Relaxed crystal structures

LaB4 (P4/mbm), relaxed in r2SCAN:
{"group": "P4/mbm", "cell": {"a": 7.321, "c": 4.188}, "sites": [["La", "4g", 0.1834, 0.6834, 0], ["B", "4e", 0, 0, 0.2064], ["B", "4h", 0.411, 0.911, 0.5], ["B", "8j", 0.0388, 0.1729, 0.5]]}

YB3C (P4/mbm), relaxed in r2SCAN:
{"group": "P4/mbm", "cell": {"a": 6.749, "c": 4.158}, "sites": [["Y", "4g", 0.1766, 0.6766, 0], ["B", "4e", 0, 0, 0.198], ["C", "4h", 0.4179, 0.9179, 0.5], ["B", "8j", 0.0348, 0.1852, 0.5]]}

YBeB3 (P4/mbm), relaxed in r2SCAN:
{"group": "P4/mbm", "cell": {"a": 7.594, "c": 3.96}, "sites": [["Y", "4g", 0.1957, 0.6957, 0], ["B", "4e", 0, 0, 0.203], ["Be", "4h", 0.4007, 0.9007, 0.5], ["B", "8j", 0.0367, 0.1645, 0.5]]}
